Relaxed structures from a DFT study of Mn on Si's site in SiC (P63mc); 4H polytype, on the quasi-cubic site of Si

They can include metastable forms, forms that only their symmetry keeps from distorting, and reference structures, such as a clean host or a free molecule. Many lattices were held, and may come from another functional. Learned potentials proposed many of the starting structures, and made any amorphous part.

A supercell with the defect (80 C, 1 Mn and 79 Si atoms, charge -1, net moment 4 μB), relaxed in HSE06:
160
Lattice="-6.1558 10.6622 0 7.6948 -2.6655 -10.0772 -12.3116 -5.3311 0" pbc="T T T"
C -6.156 -5.325 -8.185
C -3.084 -5.33 -8.186
C -7.694 -2.666 -8.186
C -4.617 -2.663 -8.187
C -1.54 -2.664 -8.187
C 1.535 -2.656 -8.184
C 4.621 -2.657 -8.187
C -9.228 -0.001 -8.186
C -6.156 -0.003 -8.185
C -3.077 0.003 -8.188
C 0.001 0.004 -8.185
C 3.077 0.001 -8.188
C -10.772 2.666 -8.188
C -7.695 2.665 -8.189
C -4.619 2.664 -8.194
C -1.537 2.667 -8.194
C 1.54 2.667 -8.189
C -6.168 5.332 -8.188
C 0.01 5.333 -8.19
C -3.087 5.354 -8.106
Si -4.62 -6.22 -7.557
Si -6.155 -3.551 -7.553
Si -3.08 -3.553 -7.556
Si 0.001 -3.554 -7.561
Si -7.694 -0.89 -7.555
Si -4.615 -0.887 -7.556
Si -1.539 -0.886 -7.559
Si 1.536 -0.886 -7.556
Si 4.616 -0.888 -7.56
Si -9.234 1.776 -7.559
Si -6.154 1.777 -7.562
Si -3.078 1.784 -7.565
Si -0.003 1.781 -7.561
Si 3.076 1.776 -7.559
Si -7.698 4.443 -7.56
Si -4.624 4.446 -7.568
Si -1.537 4.448 -7.573
Si 1.54 4.444 -7.559
Si -3.08 7.12 -7.559
Si -0.002 7.108 -7.561
C -7.698 -6.218 -5.664
C -9.237 -3.555 -5.663
C -6.155 -3.552 -5.657
C -3.08 -3.553 -5.659
C -10.772 -0.889 -5.661
C -7.696 -0.89 -5.66
C -4.617 -0.89 -5.658
C -1.54 -0.888 -5.663
C 1.536 -0.886 -5.66
C -12.313 1.778 -5.662
C -9.235 1.776 -5.662
C -6.158 1.775 -5.665
C -3.079 1.779 -5.666
C -0.002 1.778 -5.663
C -10.775 4.442 -5.663
C -7.697 4.44 -5.666
C -4.624 4.439 -5.663
C -1.537 4.443 -5.664
C -6.155 7.107 -5.664
C -3.079 7.119 -5.656
Si -3.08 5.334 -5.05
Si -6.159 -5.331 -5.039
Si -7.697 -2.666 -5.036
Si -4.616 -2.663 -5.019
Si -1.536 -2.666 -5.04
Si -9.233 0 -5.036
Si -6.155 0.001 -5.037
Si -3.077 0.004 -5.039
Si -0.002 0.002 -5.037
Si 3.076 0 -5.038
Si -10.773 2.667 -5.037
Si -7.694 2.665 -5.04
Si -4.618 2.666 -5.041
Si -1.54 2.669 -5.042
Si 1.537 2.666 -5.039
Si -9.232 5.33 -5.041
Si -6.156 5.33 -5.041
Si 0 5.332 -5.041
Si -4.616 7.999 -5.038
Si -1.54 8 -5.038
C -7.702 -2.67 -3.153
C -6.156 0.001 -3.151
C -3.076 0.005 -3.154
C -7.692 2.663 -3.152
C -4.616 2.662 -3.151
C -1.539 2.667 -3.152
C -12.319 5.325 -3.159
C -9.225 5.325 -3.162
C -6.153 5.328 -3.151
C -3.078 5.329 -3.154
C -7.685 7.991 -3.159
C -9.236 -5.333 -3.149
C -10.776 -2.667 -3.15
C -4.614 -2.669 -3.122
C -12.31 0 -3.15
C -9.233 -0.001 -3.146
C -0.001 -0.001 -3.147
C -13.849 2.663 -3.149
C -10.771 2.666 -3.148
C -4.614 7.995 -3.149
Si -10.773 -4.444 -2.517
Si -7.693 -4.444 -2.519
Si -12.313 -1.776 -2.519
Si -9.237 -1.78 -2.513
Si -6.17 -1.774 -2.503
Si -3.053 -1.771 -2.502
Si -13.851 0.886 -2.521
Si -10.771 0.89 -2.517
Si -7.691 0.889 -2.513
Si -4.614 0.884 -2.517
Si -1.539 0.891 -2.513
Si -15.386 3.552 -2.519
Si -12.312 3.553 -2.513
Si -9.228 3.555 -2.515
Si -6.154 3.552 -2.52
Si -3.078 3.553 -2.521
Si -10.769 6.191 -2.507
Si -7.693 6.219 -2.522
Si -4.614 6.218 -2.521
Si -6.151 8.882 -2.514
C -10.773 6.06 -0.679
C -9.086 8.958 -0.656
C -10.771 -4.442 -0.622
C -12.317 -1.769 -0.622
C -9.265 -1.78 -0.62
C -6.287 -1.714 -0.638
C -13.855 0.878 -0.623
C -10.773 0.889 -0.621
C -7.7 0.903 -0.619
C -4.614 0.886 -0.622
C -1.524 0.917 -0.619
C -12.326 3.526 -0.62
C -9.215 3.535 -0.621
C -15.377 3.551 -0.622
C -6.151 3.553 -0.623
C -3.081 3.553 -0.623
C -13.852 6.217 -0.625
C -7.687 6.218 -0.627
C -4.611 6.218 -0.623
C -6.117 8.882 -0.62
Si -13.849 -2.656 -0.001
Si -10.787 -2.665 -0.001
Si -7.715 -2.662 -0.005
Si -12.311 0.002 -0.002
Si -9.234 -0.002 -0.003
Si -6.166 0 0
Si -3.059 -0.002 -0.007
Si 0.001 -0.002 -0.005
Si -16.913 2.664 -0.002
Si -13.85 2.652 -0.001
Si -10.77 2.667 -0.005
Si -7.693 2.663 0
Si -4.618 2.658 -0.004
Si -15.385 5.33 -0.005
Si -12.303 5.316 -0.017
Si -9.239 5.32 -0.018
Si -6.157 5.331 -0.005
Si -3.08 5.325 -0.002
Mn -10.771 7.999 -0.037
Si -7.675 8.006 -0.012
